Relaxed point defects in MgZn4S5 (I-4)

Each is one defect in a periodic cell, named by the atoms that it adds and removes. Nearby atoms may have rearranged, and its site needn't be the most stable one. Unless it was free, the lattice is the bulk crystal's, which may come from another functional.

S in place of one Mg atom (Mg4S26Zn20, charge -3, atomic moments summing to 0.5 μB), loosely relaxed in r2SCAN:
50
Lattice="0 8.6051 -5.4467 8.6051 0 -5.4467 -4.3026 -4.3026 -8.1701" pbc="T T T"
Zn 1.645 3.517 -16.463
S 3.354 2.536 -15.141
S -0.042 4.294 -15.006
Mg 4.268 4.307 -13.753
Zn 2.557 0.84 -13.738
Zn -0.926 2.531 -13.696
S -2.781 3.325 -12.507
S 4.241 -0.011 -12.361
S 0.907 1.748 -12.384
S 2.533 -3.435 -12.306
S 6.016 3.388 -12.33
S 2.482 5.181 -12.275
S 7.625 6.945 -12.253
Zn -3.575 1.664 -11.117
Zn 3.261 -1.704 -11.026
Mg -0.101 0.055 -10.964
Zn 5.174 1.64 -10.99
S -1.364 3.774 -10.98
Zn 6.862 5.184 -11.042
Zn 1.644 3.432 -10.95
Zn 3.404 6.887 -10.931
Zn -1.585 5.956 -10.566
S 3.465 2.441 -9.676
S -3.533 -2.661 -9.593
S 4.948 -2.348 -9.551
S -1.921 0.875 -9.6
S 5.147 6.036 -9.64
S 1.651 -0.845 -9.547
S 6.787 0.865 -9.523
S 0.612 4.085 -9.033
Zn 0.157 6.264 -8.648
Zn -2.762 -0.918 -8.392
Zn -0.895 2.534 -8.263
Zn 0.78 -2.595 -8.221
Zn 2.515 0.875 -8.211
Zn 7.755 2.532 -8.188
Mg 4.225 4.259 -8.231
Zn 5.931 -0.801 -8.077
S -0.95 -1.562 -7.073
S 4.19 0.056 -6.794
S 0.833 1.669 -6.81
S 6.023 3.379 -6.838
S 2.586 5.152 -6.772
Zn 1.695 3.452 -5.552
Mg -0.017 -0.079 -5.404
Zn 5.151 1.709 -5.406
S -0.105 4.204 -4.204
S 3.357 2.542 -4.147
S 1.808 -0.874 -4.041
Zn 2.51 0.906 -2.686

S in place of one Zn atom (Mg5S26Zn19, charge +2), loosely relaxed in r2SCAN:
50
Lattice="0 8.6051 -5.4467 8.6051 0 -5.4467 -4.3026 -4.3026 -8.1701" pbc="T T T"
Zn 1.66 3.479 -16.366
S 5.228 6.098 -15.059
S 3.361 2.581 -15.02
S 0.002 4.288 -14.942
Zn 2.429 0.922 -13.724
Zn -0.871 2.569 -13.616
Mg -4.29 4.274 -13.595
Mg 4.314 4.351 -13.645
S 4.293 0.097 -12.346
S 0.849 1.741 -12.254
S 2.546 -3.403 -12.229
S -2.528 3.377 -12.165
S 6.073 3.452 -12.226
S 2.578 5.173 -12.179
Zn -3.675 1.751 -11.008
Zn 3.457 -1.768 -10.884
Mg 0.011 -0.079 -10.877
Zn 1.725 3.435 -10.906
Zn -1.677 5.127 -10.865
Zn 6.898 5.216 -10.914
Zn 3.471 6.906 -10.888
Zn 5.243 1.811 -10.841
S -3.458 -2.55 -9.674
S 3.421 2.493 -9.617
S 5.208 6.079 -9.579
S 1.805 -0.901 -9.497
S 6.849 0.879 -9.497
S 0.018 4.249 -9.522
S -1.971 0.808 -9.35
Zn 0.952 -2.644 -8.176
Zn 6.01 -0.847 -8.162
S -2.704 -0.736 -8.167
Zn 2.645 0.834 -8.182
Zn 7.67 2.64 -8.228
Mg 4.285 4.296 -8.209
Zn 0.873 5.977 -8.159
Zn -0.751 2.727 -7.988
S -0.869 6.85 -6.883
S 4.318 -0.005 -6.806
S 0.937 1.724 -6.848
S 6.045 3.405 -6.774
S 2.546 5.174 -6.761
S -0.691 -1.852 -6.745
Zn 5.153 1.697 -5.452
Zn 1.733 3.438 -5.463
Mg 0.067 -0.003 -5.385
S 3.407 2.519 -4.13
S -0.009 4.282 -4.131
S 1.809 -0.92 -3.991
Zn 2.68 0.82 -2.745

S in place of one Zn atom (Mg5S26Zn19, charge +1, atomic moments summing to 0.7 μB), loosely relaxed in r2SCAN:
50
Lattice="0 8.6051 -5.4467 8.6051 0 -5.4467 -4.3026 -4.3026 -8.1701" pbc="T T T"
Zn 1.685 3.477 -16.38
S 5.23 6.089 -15.066
S 3.365 2.569 -15.03
S 0.022 4.272 -14.975
Zn 2.431 0.923 -13.696
Mg 4.338 4.324 -13.654
Zn -0.869 2.594 -13.619
S 4.236 0.207 -12.265
S 2.563 -3.391 -12.236
S 0.824 1.74 -12.238
S -2.537 3.389 -12.187
S 6.083 3.453 -12.196
S 2.59 5.143 -12.207
Zn -3.601 1.745 -10.977
Zn 3.457 -1.753 -10.875
Zn 1.711 3.442 -10.893
Zn -1.66 5.138 -10.902
Zn 6.919 5.191 -10.884
Zn 3.483 6.87 -10.915
Mg -0.028 -0.073 -10.839
Zn 5.219 1.84 -10.791
S -3.429 -2.707 -9.727
S 3.401 2.53 -9.562
S 5.214 6.071 -9.579
S 1.797 -0.897 -9.485
S 6.841 0.865 -9.512
S 0.01 4.26 -9.512
S -1.926 0.983 -9.381
Zn 0.922 -2.659 -8.164
Zn 6.021 -0.857 -8.17
S -2.9 -0.516 -8.233
Zn 2.637 0.834 -8.153
Zn 7.76 2.558 -8.197
Mg 4.312 4.31 -8.168
Zn 0.878 5.987 -8.169
Zn -0.765 2.693 -8.012
S -0.881 6.813 -6.879
S -0.728 -1.869 -6.795
S 4.333 -0.012 -6.805
S 0.929 1.725 -6.825
S 6.093 3.393 -6.776
S 2.545 5.181 -6.75
Zn 5.161 1.708 -5.453
Mg 0.015 8.568 -5.461
Mg 0.037 -0.056 -5.423
Zn 1.732 3.44 -5.442
S 1.819 -0.959 -4.052
S 3.418 2.514 -4.123
S 0.006 4.273 -4.095
Zn 2.658 0.772 -2.772

S in place of one Zn atom (Mg5S26Zn19, charge +3, atomic moments summing to 0.7 μB), loosely relaxed in r2SCAN:
50
Lattice="0 8.6051 -5.4467 8.6051 0 -5.4467 -4.3026 -4.3026 -8.1701" pbc="T T T"
Mg 4.31 4.269 -18.979
Zn 1.663 3.452 -16.376
S 3.366 2.589 -15.031
S 5.24 6.103 -15.046
S 0.005 4.266 -14.933
Zn 2.424 0.93 -13.76
Zn -0.865 2.541 -13.603
Mg 4.297 4.354 -13.64
S 4.338 0.014 -12.444
S 0.871 1.733 -12.259
S 2.519 -3.405 -12.228
S -2.515 3.364 -12.157
S 6.067 3.459 -12.232
S 2.553 5.187 -12.164
Zn -3.655 1.728 -10.991
Mg 0.029 -0.084 -10.902
Zn 1.73 3.422 -10.908
Zn 6.892 5.239 -10.935
Zn 3.464 6.915 -10.88
Zn 3.441 -1.84 -10.84
Zn 5.283 1.83 -10.829
Zn -1.687 5.071 -10.817
S 3.43 2.459 -9.646
S 5.195 6.069 -9.59
S -3.436 -2.298 -9.503
S 1.804 -0.904 -9.505
S 6.874 0.898 -9.461
S 0.041 4.246 -9.507
S -1.978 0.783 -9.409
Zn 7.586 2.737 -8.253
Zn 0.969 -2.654 -8.215
S -2.749 -0.765 -8.239
Zn 2.65 0.827 -8.19
Mg 4.249 4.288 -8.235
Zn 5.998 -0.834 -8.143
Zn 0.871 5.981 -8.131
Zn -0.76 2.73 -7.984
S 0.933 1.719 -6.876
S -0.858 6.898 -6.877
S 4.303 -0.006 -6.803
S 5.994 3.414 -6.77
S 2.54 5.166 -6.755
S -0.615 -1.928 -6.675
Zn 5.131 1.692 -5.458
Zn 1.702 3.43 -5.482
Mg 0.077 0.042 -5.372
S -0.024 4.299 -4.155
S 3.385 2.531 -4.141
S 1.791 -0.908 -3.973
Zn 2.808 0.782 -2.814

Mg in place of one S atom (Mg6S24Zn20, charge +2), relaxed in r2SCAN:
50
Lattice="0 8.6051 -5.4467 8.6051 0 -5.4467 -4.3026 -4.3026 -8.1701" pbc="T T T"
Zn 1.742 3.476 -16.262
S 3.469 2.56 -14.952
S 0.004 4.295 -14.965
S 5.203 6.006 -14.981
Zn 2.591 0.86 -13.626
Zn -0.855 2.606 -13.615
Mg 4.577 4.174 -13.427
S 4.269 -0.101 -12.271
S 0.888 1.759 -12.318
S 2.531 -3.438 -12.201
S -2.557 3.405 -12.228
S 2.655 5.155 -12.225
Zn 1.681 3.471 -10.975
Mg 0.018 -0.029 -10.929
Zn -3.475 1.775 -10.884
Zn -1.745 5.171 -10.941
Zn 3.441 6.902 -10.901
Zn 3.421 -1.794 -10.828
Zn 4.839 1.473 -10.775
Zn 6.911 5.551 -10.828
S -3.386 -2.509 -9.622
S 6.817 0.974 -9.565
S 0.004 4.366 -9.6
S 1.75 -0.907 -9.463
S -1.803 0.862 -9.547
S 3.305 2.554 -9.532
S 5.169 6.114 -9.529
Zn -0.784 2.577 -8.479
Mg -4.283 -4.229 -8.179
Zn 0.925 -2.661 -8.156
Zn -2.574 -0.875 -8.176
Zn 5.923 -0.875 -8.189
Zn 2.572 0.808 -8.168
Mg 4.304 4.305 -8.155
Zn 0.875 6.01 -8.186
Zn 7.745 2.637 -8.073
S -0.872 -1.805 -6.898
S -0.88 6.95 -6.943
S 4.283 0.017 -6.816
S 0.759 1.804 -6.829
S 2.526 5.215 -6.776
S 6.05 3.409 -6.743
Mg -1.362 2.832 -5.804
Zn 1.787 3.489 -5.464
Mg 0.014 -0.123 -5.444
Zn 5.161 1.69 -5.427
S 3.399 2.517 -4.152
S -0.069 4.301 -4.169
S 1.787 -0.896 -4.035
Zn 2.632 0.842 -2.728

Mg in place of one S atom (Mg6S24Zn20, charge +4), loosely relaxed in r2SCAN:
50
Lattice="0 8.6051 -5.4467 8.6051 0 -5.4467 -4.3026 -4.3026 -8.1701" pbc="T T T"
Zn 1.646 3.43 -16.36
Mg 4.292 0.01 -14.987
S 3.47 2.459 -14.985
S 0.035 4.323 -14.936
S 5.181 6.039 -14.938
Zn 1.917 1.189 -13.875
Mg 4.243 -4.245 -13.612
Zn -0.924 2.671 -13.629
Mg 4.351 4.257 -13.495
S 0.754 1.886 -12.17
S -2.532 3.585 -12.247
S 2.527 -3.407 -12.142
S 6.146 3.41 -12.136
S 2.613 5.189 -12.125
Zn -3.348 1.873 -11.142
Mg -0.001 0.014 -10.856
Zn 6.89 5.234 -10.855
Zn 1.715 3.546 -10.807
Zn -1.697 5.144 -10.754
Zn 3.462 6.918 -10.801
Zn 5.298 2.075 -10.557
Zn 3.212 -2.096 -10.447
S -3.448 -2.437 -9.574
S 6.77 0.712 -9.531
S 3.366 2.48 -9.528
S 5.193 6.026 -9.504
S 1.695 -0.864 -9.362
S -1.888 0.889 -9.401
S -0.002 4.298 -9.445
Zn -1.938 -1.177 -8.403
Zn 7.679 2.389 -8.405
Zn 0.946 -2.677 -8.056
Zn 2.636 0.823 -8.051
Zn -0.778 2.617 -8.067
Mg 4.234 4.272 -8.132
Zn 0.86 6.002 -8.096
Zn 5.945 -0.922 -8.027
S 0.926 1.773 -6.798
S -0.883 6.856 -6.805
S -0.763 -1.847 -6.702
S 4.324 0.02 -6.701
S 6.178 3.417 -6.695
S 2.543 5.207 -6.684
Mg 0.105 0.002 -5.404
Zn 1.745 3.446 -5.425
Zn 5.125 1.699 -5.325
S 3.407 2.569 -4.07
S -0.003 4.293 -4.013
S 1.789 -0.908 -3.944
Zn 2.677 0.824 -2.745

Mg in place of one S atom (Mg6S24Zn20, charge -2), loosely relaxed in r2SCAN:
50
Lattice="0 8.6051 -5.4467 8.6051 0 -5.4467 -4.3026 -4.3026 -8.1701" pbc="T T T"
Zn 1.625 3.511 -16.43
S 3.354 2.657 -15.183
S -0.022 4.278 -14.963
S 5.211 5.945 -14.925
Zn 3.085 0.524 -14.173
Zn -0.791 2.542 -13.623
Mg 4.278 4.208 -13.556
Zn 5.189 -0.039 -13.115
S 2.5 -3.428 -12.274
S 0.945 1.662 -12.264
S -2.468 3.426 -12.251
S 2.477 5.151 -12.19
S 6.137 3.529 -12.13
Mg 3.225 0.718 -11.543
Zn 5.856 1.304 -11.25
Zn 3.657 -1.657 -11.024
Zn -3.404 1.797 -10.891
Zn 1.606 3.431 -10.878
Zn -1.69 5.173 -10.863
Zn 6.972 5.237 -10.857
Zn 3.438 6.871 -10.927
Mg -0.102 -0.028 -10.795
S 3.34 2.385 -9.686
S 5.162 6.051 -9.606
S 0.014 4.338 -9.478
S -3.335 -2.357 -9.44
S 1.64 -0.961 -9.396
S -1.821 0.966 -9.445
S 7.038 0.825 -9.336
Mg 4.207 4.22 -8.345
Mg -4.238 -4.18 -8.174
Zn 6.012 -0.92 -8.176
Zn 2.496 0.788 -8.164
Zn -0.898 2.635 -8.158
Zn 0.698 -2.595 -8.061
Zn 7.855 2.581 -8.087
Zn 0.877 6.04 -8.13
S 5.918 3.306 -6.967
S -1.005 -1.758 -6.791
S 4.274 -0.034 -6.842
S 0.854 1.76 -6.812
S 2.568 5.147 -6.777
S -0.831 6.905 -6.809
Zn 5.143 1.69 -5.477
Mg 0.045 -0.106 -5.436
Zn 1.695 3.436 -5.424
S 3.402 2.518 -4.129
S 1.838 -0.888 -3.995
S 0.034 4.33 -4.046
Zn 2.536 0.917 -2.623

Mg in place of one S atom (Mg6S24Zn20, charge -4), loosely relaxed in r2SCAN:
50
Lattice="0 8.6051 -5.4467 8.6051 0 -5.4467 -4.3026 -4.3026 -8.1701" pbc="T T T"
Zn 1.727 3.438 -16.417
S 3.349 2.547 -15.074
S -0.009 4.259 -15.024
S 5.208 6 -14.874
Zn -0.881 2.658 -13.554
Mg 4.358 4.155 -13.596
Mg 4.306 -3.993 -13.542
Zn 3.627 0.37 -13.53
S 2.404 -3.403 -12.214
S 0.824 1.814 -12.208
S -2.581 3.497 -12.209
S 2.566 5.11 -12.218
S 6.087 3.408 -12.101
Zn 4.263 -1.39 -11.652
Zn 5.414 0.874 -11.65
Mg 2.892 0.728 -11.031
Mg -0.136 -0.01 -10.931
Zn -3.487 1.799 -10.863
Zn -1.774 5.25 -10.858
Zn 6.915 5.195 -10.932
Zn 3.431 6.849 -10.932
Zn 1.528 3.532 -10.818
S -3.252 -2.516 -9.695
S -1.747 1 -9.571
S 5.146 6.025 -9.601
S 1.602 -0.772 -9.424
S 3.151 2.584 -9.434
S -0.083 4.404 -9.432
S 6.859 0.902 -9.346
Zn 0.935 -2.668 -8.22
Zn 6.03 -0.874 -8.168
Mg 4.292 4.269 -8.159
Zn -0.948 2.633 -8.137
Zn 7.767 2.586 -8.094
Zn 0.819 6.09 -8.099
Zn -2.743 -0.757 -8.015
Zn 2.425 0.875 -8.008
S -0.742 -1.896 -6.888
S 4.23 -0.034 -6.823
S 6.028 3.414 -6.792
S 0.762 1.802 -6.722
S 2.531 5.239 -6.725
S -0.841 6.978 -6.738
Mg -0.207 -0.041 -5.45
Zn 5.181 1.693 -5.537
Zn 1.648 3.499 -5.403
S 3.394 2.518 -4.212
S 1.728 -0.932 -4.122
S -0.015 4.354 -4.045
Zn 2.612 0.79 -2.829

Mg in place of one S atom (Mg6S24Zn20, charge +3, atomic moments summing to 0.3 μB), loosely relaxed in r2SCAN:
50
Lattice="0 8.6051 -5.4467 8.6051 0 -5.4467 -4.3026 -4.3026 -8.1701" pbc="T T T"
Zn 1.675 3.464 -16.309
S 5.215 6.082 -15.06
S 3.413 2.503 -15.031
S -0.004 4.295 -14.964
Mg 4.165 4.378 -13.756
Zn 2.551 0.867 -13.608
Zn -0.853 2.609 -13.617
S 4.264 -0.062 -12.299
S 0.873 1.766 -12.303
S 2.525 -3.451 -12.21
S -2.555 3.407 -12.236
S 2.571 5.201 -12.197
Zn 1.68 3.461 -10.97
Zn -1.721 5.142 -10.955
Zn 3.392 -1.759 -10.901
Mg 0.009 -0.044 -10.939
Zn -3.416 1.799 -10.864
Zn 3.442 6.929 -10.898
Zn 7.035 5.667 -10.681
Zn 4.806 1.315 -10.633
S -3.378 -2.496 -9.62
S 0.011 4.37 -9.579
S 5.156 6.083 -9.559
S 1.753 -0.903 -9.477
S -1.794 0.855 -9.521
S 6.833 0.967 -9.541
S 3.308 2.553 -9.526
Zn -0.565 2.467 -8.569
Mg -4.274 -4.212 -8.188
Zn 0.871 -2.631 -8.176
Zn -2.576 -0.883 -8.162
Zn 2.593 0.791 -8.176
Zn 0.907 6.009 -8.174
Zn 5.92 -0.906 -8.137
Mg 4.313 4.296 -8.143
Zn 7.74 2.645 -8.025
S -0.887 -1.804 -6.891
S -0.864 6.933 -6.936
S 4.286 0.019 -6.811
S 0.786 1.787 -6.8
S 2.544 5.212 -6.77
S 6.044 3.409 -6.724
Mg -1.232 2.782 -5.706
Zn 1.836 3.497 -5.456
Mg 0.022 -0.162 -5.427
Zn 5.163 1.69 -5.422
S 3.407 2.498 -4.146
S -0.033 4.29 -4.142
S 1.797 -0.898 -4.021
Zn 2.628 0.841 -2.721

Mg in place of one S atom (Mg6S24Zn20, charge +1, atomic moments summing to 0.5 μB), relaxed in r2SCAN:
50
Lattice="0 8.6051 -5.4467 8.6051 0 -5.4467 -4.3026 -4.3026 -8.1701" pbc="T T T"
Zn 1.744 3.423 -16.263
S 0.007 4.281 -14.966
S 3.462 2.525 -14.936
S 5.193 5.931 -14.917
Zn 2.594 0.792 -13.624
Zn -0.85 2.592 -13.61
Mg 4.65 4.011 -13.277
S 0.896 1.747 -12.318
S 2.525 -3.466 -12.184
S 4.233 -0.152 -12.231
S -2.555 3.396 -12.223
S 2.668 5.135 -12.236
Zn 4.735 1.821 -11.133
Zn 1.704 3.463 -10.962
Mg 0.016 -0.002 -10.885
Zn -3.47 1.754 -10.866
Zn -1.761 5.176 -10.924
Zn 6.991 5.546 -10.925
Zn 3.467 6.877 -10.919
Zn 3.437 -1.832 -10.781
S -3.362 -2.473 -9.615
S 6.78 0.977 -9.592
S 0.039 4.414 -9.638
S 5.22 6.062 -9.58
S -1.774 0.935 -9.488
S 3.255 2.512 -9.499
S 1.742 -0.932 -9.444
Zn -0.824 2.74 -8.393
Zn 5.916 -0.844 -8.253
Mg -4.264 -4.194 -8.17
Mg 4.292 4.272 -8.191
Zn 0.893 6.034 -8.193
Zn 0.917 -2.676 -8.133
Zn -2.595 -0.814 -8.15
Zn 2.547 0.792 -8.14
Zn 7.734 2.568 -8.104
S -0.848 7.032 -6.978
S -0.888 -1.798 -6.888
S 4.292 0.008 -6.814
S 0.756 1.793 -6.812
S 6.039 3.374 -6.769
S 2.533 5.204 -6.776
Mg -1.442 2.826 -5.81
Zn 1.768 3.466 -5.464
Mg -0.009 -0.106 -5.415
Zn 5.161 1.68 -5.417
S -0.058 4.296 -4.157
S 1.82 -0.885 -4.057
S 3.414 2.541 -4.134
Zn 2.638 0.851 -2.73

Mg in place of one S atom (Mg6S24Zn20, charge -1, atomic moments summing to 0.5 μB), relaxed in r2SCAN:
50
Lattice="0 8.6051 -5.4467 8.6051 0 -5.4467 -4.3026 -4.3026 -8.1701" pbc="T T T"
Zn 1.635 3.49 -16.404
S 3.35 2.622 -15.14
S -0.012 4.291 -14.962
S 5.213 6 -14.96
Zn 3.004 0.479 -14.161
Zn -0.799 2.548 -13.627
Mg 4.307 4.223 -13.57
Zn 5.193 -0.053 -13.187
S 2.516 -3.41 -12.258
S 0.913 1.668 -12.235
S -2.471 3.431 -12.241
S 2.513 5.172 -12.199
S 6.129 3.466 -12.143
Mg 3.173 0.702 -11.55
Zn 5.778 1.26 -11.2
Zn -3.426 1.797 -10.9
Zn 1.613 3.456 -10.889
Zn -1.667 5.209 -10.916
Zn 6.964 5.189 -10.865
Zn 3.448 6.888 -10.902
Zn 3.477 -1.814 -10.843
Mg -0.162 -0.01 -10.782
S 3.372 2.393 -9.724
S 5.187 6.062 -9.608
S 1.694 -0.912 -9.451
S 0.007 4.355 -9.498
S -3.345 -2.347 -9.415
S 7.065 0.817 -9.358
S -1.875 0.968 -9.391
Mg 4.2 4.243 -8.357
Mg -4.234 -4.206 -8.186
Zn 6.035 -0.886 -8.154
Zn 2.564 0.841 -8.157
Zn -0.866 2.651 -8.164
Zn 0.753 -2.613 -8.08
Zn 7.868 2.575 -8.104
Zn 0.878 6.045 -8.133
S 5.902 3.276 -6.999
S -0.949 -1.731 -6.844
S 4.29 -0.029 -6.828
S 0.884 1.765 -6.839
S 2.568 5.155 -6.779
S -0.844 6.878 -6.806
Zn 5.129 1.706 -5.468
Mg 0.091 -0.099 -5.449
Zn 1.701 3.442 -5.432
S 3.402 2.527 -4.119
S 0.038 4.324 -4.051
S 1.848 -0.88 -3.978
Zn 2.537 0.928 -2.614

Mg in place of one S atom (Mg6S24Zn20, charge -3, atomic moments summing to 0.6 μB), loosely relaxed in r2SCAN:
50
Lattice="0 8.6051 -5.4467 8.6051 0 -5.4467 -4.3026 -4.3026 -8.1701" pbc="T T T"
Zn 1.781 3.429 -16.369
S 3.369 2.458 -14.99
S 0.032 4.274 -15.004
Mg 4.337 4.249 -13.684
Mg 4.294 -4.131 -13.62
Zn -0.878 2.673 -13.559
Zn 3.413 0.216 -13.531
S 2.516 -3.399 -12.184
S 0.775 1.824 -12.154
S 6.037 3.421 -12.171
S -2.591 3.478 -12.199
S 2.572 5.142 -12.23
Zn 4.163 -1.307 -11.732
Zn 5.425 0.959 -11.529
Mg 2.833 0.823 -11.026
Mg -0.163 -0.017 -10.868
Zn -3.492 1.77 -10.868
Zn 6.904 5.146 -10.923
Zn -1.769 5.249 -10.881
Zn 3.464 6.856 -10.933
Zn 1.531 3.575 -10.827
S -3.253 -2.546 -9.664
S 5.115 -2.499 -9.615
S 5.185 6.049 -9.59
S -1.815 0.95 -9.49
S 1.636 -0.756 -9.423
S 6.897 0.888 -9.402
S 3.14 2.632 -9.415
S -0.107 4.405 -9.446
Zn 0.928 -2.622 -8.206
Zn 5.997 -0.865 -8.231
Mg 4.306 4.306 -8.15
Zn -0.941 2.633 -8.143
Zn 7.81 2.552 -8.124
Zn 0.827 6.063 -8.099
Zn -2.743 -0.747 -7.966
Zn 2.445 0.89 -8
S -0.765 -1.854 -6.884
S 4.265 -0.019 -6.819
S 6.044 3.354 -6.829
S -0.903 6.911 -6.8
S 0.762 1.805 -6.729
S 2.541 5.244 -6.715
Zn 5.227 1.671 -5.479
Mg -0.087 -0.065 -5.419
Zn 1.677 3.484 -5.411
S 3.423 2.518 -4.195
S 1.784 -0.952 -4.08
S -0.005 4.328 -4.059
Zn 2.644 0.797 -2.802

Zn in place of one S atom (Mg5S24Zn21, charge +4), loosely relaxed in r2SCAN:
50
Lattice="0 8.6051 -5.4467 8.6051 0 -5.4467 -4.3026 -4.3026 -8.1701" pbc="T T T"
Zn 1.684 3.412 -16.436
S 3.445 2.615 -15.093
S 0.017 4.274 -15.017
S 5.242 6.083 -15.035
Zn 2.229 1.063 -14.083
Zn -1.096 2.684 -13.793
Mg -4.279 4.27 -13.605
Mg 4.386 4.292 -13.612
S 2.521 -3.433 -12.255
S 0.958 1.779 -12.297
S 6.179 3.442 -12.263
S 2.608 5.267 -12.287
S -2.526 3.382 -12.183
Mg -0.265 -0.035 -11.006
Zn -3.472 1.658 -10.939
Zn 1.684 3.726 -10.924
Zn -1.704 5.115 -10.911
Zn 6.972 5.209 -10.921
Zn 3.492 6.928 -10.863
Zn 2.382 0.939 -10.785
Zn 3.275 -2.215 -10.564
Zn 5.576 2.142 -10.584
S -3.387 -2.587 -9.584
S 3.481 2.512 -9.644
S 5.216 6.018 -9.615
S 1.744 -0.819 -9.55
S -1.831 0.908 -9.453
S 0.001 4.313 -9.539
S 6.938 0.854 -9.431
Zn -2.197 -1.073 -8.478
Zn -0.777 2.576 -8.21
Zn 7.84 2.614 -8.164
Zn 0.861 6.006 -8.175
Zn 6.05 -0.872 -8.141
Mg 4.314 4.354 -8.14
Zn 0.742 -2.812 -8.03
Zn 2.66 0.818 -7.942
S 0.903 1.759 -6.883
S -0.851 6.843 -6.873
S -0.874 -1.773 -6.816
S 4.389 -0.023 -6.787
S 6.09 3.367 -6.786
S 2.528 5.148 -6.768
Zn 1.671 3.424 -5.46
Mg 0.076 0.003 -5.441
Zn 5.136 1.717 -5.437
S 3.362 2.462 -4.185
S 1.799 -0.948 -4.051
S 0.006 4.282 -4.103
Zn 2.584 0.789 -2.773

Zn in place of one S atom (Mg5S24Zn21, charge -2), relaxed in r2SCAN:
50
Lattice="0 8.6051 -5.4467 8.6051 0 -5.4467 -4.3026 -4.3026 -8.1701" pbc="T T T"
Zn 1.607 3.509 -16.428
S 3.328 2.622 -15.159
S -0.079 4.316 -14.983
S 5.193 5.917 -14.807
Zn 2.603 0.799 -13.865
Mg 4.26 -4.112 -13.584
Zn -0.942 2.615 -13.636
Mg 4.261 4.123 -13.489
S 0.821 1.797 -12.427
S 2.452 -3.34 -12.182
Zn 3.888 -0.075 -12.196
S -2.594 3.486 -12.233
S 2.493 5.157 -12.157
S 6.123 3.37 -12.124
Zn 5.652 1.165 -11.164
Mg 0.108 0.016 -10.951
Zn -3.467 1.775 -10.907
Zn 1.667 3.35 -10.91
Zn 6.901 5.166 -10.883
Zn 3.418 6.908 -10.902
Zn -1.771 5.175 -10.829
Zn 3.451 -1.608 -10.574
S 3.407 2.346 -9.761
S -1.667 1.048 -9.613
S 5.141 6.049 -9.606
S 0.025 4.358 -9.535
S -3.377 -2.28 -9.407
S 1.582 -0.959 -9.286
S 7.01 0.833 -9.311
Mg 4.14 4.187 -8.377
Zn 2.57 0.849 -8.211
Zn -0.839 2.683 -8.169
Zn 0.823 6.063 -8.151
Zn 6.008 -0.906 -8.117
Zn 7.775 2.653 -8.052
Zn 0.727 -2.68 -8.037
Zn -2.57 -0.222 -7.869
S 5.87 3.379 -6.943
S -0.948 -1.771 -6.759
S 4.273 -0.002 -6.809
S 0.889 1.784 -6.837
S 2.508 5.18 -6.808
S -0.862 6.896 -6.761
Zn 5.132 1.742 -5.463
Mg 0.043 -0.027 -5.423
Zn 1.678 3.477 -5.436
S 3.379 2.564 -4.129
S -0.005 4.324 -4.058
S 1.807 -0.839 -3.976
Zn 2.501 0.992 -2.62

Zn in place of one S atom (Mg5S24Zn21, charge -4), relaxed in r2SCAN:
50
Lattice="0 8.6051 -5.4467 8.6051 0 -5.4467 -4.3026 -4.3026 -8.1701" pbc="T T T"
Zn 1.624 3.463 -16.395
S 3.358 2.588 -15.155
S -0.051 4.309 -15.008
S 5.211 5.918 -14.838
Zn 3.078 0.581 -13.859
Mg 4.299 -4.066 -13.621
Zn -0.963 2.712 -13.558
Mg 4.301 4.097 -13.517
Zn 5.148 -0.521 -12.995
S 0.754 1.847 -12.372
S 2.415 -3.452 -12.254
S -2.645 3.512 -12.187
S 2.537 5.121 -12.203
S 6.187 3.476 -12.136
Zn 3.393 0.548 -11.517
Zn 5.632 1.261 -11.312
Zn 3.9 -1.742 -11.199
Zn 3.454 6.852 -10.96
Mg 0.065 0.06 -10.893
Zn 1.62 3.388 -10.896
Zn 6.972 5.225 -10.888
Zn -3.385 1.75 -10.848
Zn -1.714 5.193 -10.819
S -3.308 -2.453 -9.611
S 5.167 6.038 -9.61
S -1.707 0.958 -9.531
S 3.248 2.588 -9.484
S 0.002 4.342 -9.483
S 1.667 -0.961 -9.383
S 6.982 0.846 -9.382
Zn 6.007 -0.882 -8.181
Zn 2.508 0.82 -8.21
Zn -0.866 2.598 -8.187
Mg 4.189 4.322 -8.189
Zn 0.827 6.057 -8.16
Zn 0.778 -2.603 -8.087
Zn 7.819 2.584 -8.116
S 5.967 3.364 -6.916
S -0.901 -1.832 -6.782
S 4.273 -0.022 -6.84
S 0.863 1.762 -6.79
S -0.849 6.947 -6.798
S 2.483 5.262 -6.725
Mg -0.009 -0.083 -5.462
Zn 5.138 1.723 -5.508
Zn 1.691 3.466 -5.437
S 3.426 2.574 -4.168
S 1.821 -0.914 -4.074
S 0.023 4.335 -4.057
Zn 2.568 0.892 -2.761

Zn in place of one S atom (Mg5S24Zn21, charge +3, atomic moments summing to 0.5 μB), relaxed in r2SCAN:
50
Lattice="0 8.6051 -5.4467 8.6051 0 -5.4467 -4.3026 -4.3026 -8.1701" pbc="T T T"
Zn 1.68 3.416 -16.401
S 3.429 2.583 -15.066
S 0.013 4.285 -15.004
S 5.227 6.096 -15.043
Zn 2.345 0.992 -13.924
Zn -0.961 2.641 -13.704
Mg -4.28 4.265 -13.605
Mg 4.335 4.315 -13.621
S 0.932 1.767 -12.256
S 2.524 -3.432 -12.244
S -2.518 3.378 -12.189
S 6.123 3.447 -12.246
S 2.568 5.236 -12.247
Zn 2.854 0.676 -11.175
Mg -0.173 0.002 -10.922
Zn -3.475 1.668 -10.931
Zn 1.656 3.618 -10.915
Zn -1.703 5.119 -10.91
Zn 6.943 5.205 -10.91
Zn 3.469 6.915 -10.873
Zn 3.332 -2.038 -10.692
Zn 5.421 2.068 -10.642
S -3.405 -2.583 -9.591
S 3.376 2.484 -9.63
S 5.2 6.031 -9.6
S 1.744 -0.806 -9.528
S -0.014 4.315 -9.524
S -1.838 0.917 -9.437
S 6.877 0.879 -9.45
Zn -2.245 -1.056 -8.452
Zn -0.799 2.593 -8.172
Zn 7.807 2.618 -8.17
Mg 4.308 4.321 -8.156
Zn 0.863 6.009 -8.166
Zn 0.815 -2.704 -8.122
Zn 6.013 -0.852 -8.139
Zn 2.617 0.843 -8.017
S -0.877 6.845 -6.875
S -0.867 -1.778 -6.833
S 4.334 -0.006 -6.79
S 0.893 1.773 -6.847
S 6.083 3.374 -6.77
S 2.542 5.172 -6.762
Mg 0.037 0.008 -5.434
Zn 5.125 1.71 -5.428
Zn 1.696 3.448 -5.443
S 3.387 2.511 -4.14
S -0.003 4.29 -4.101
S 1.781 -0.929 -4.048
Zn 2.596 0.804 -2.769
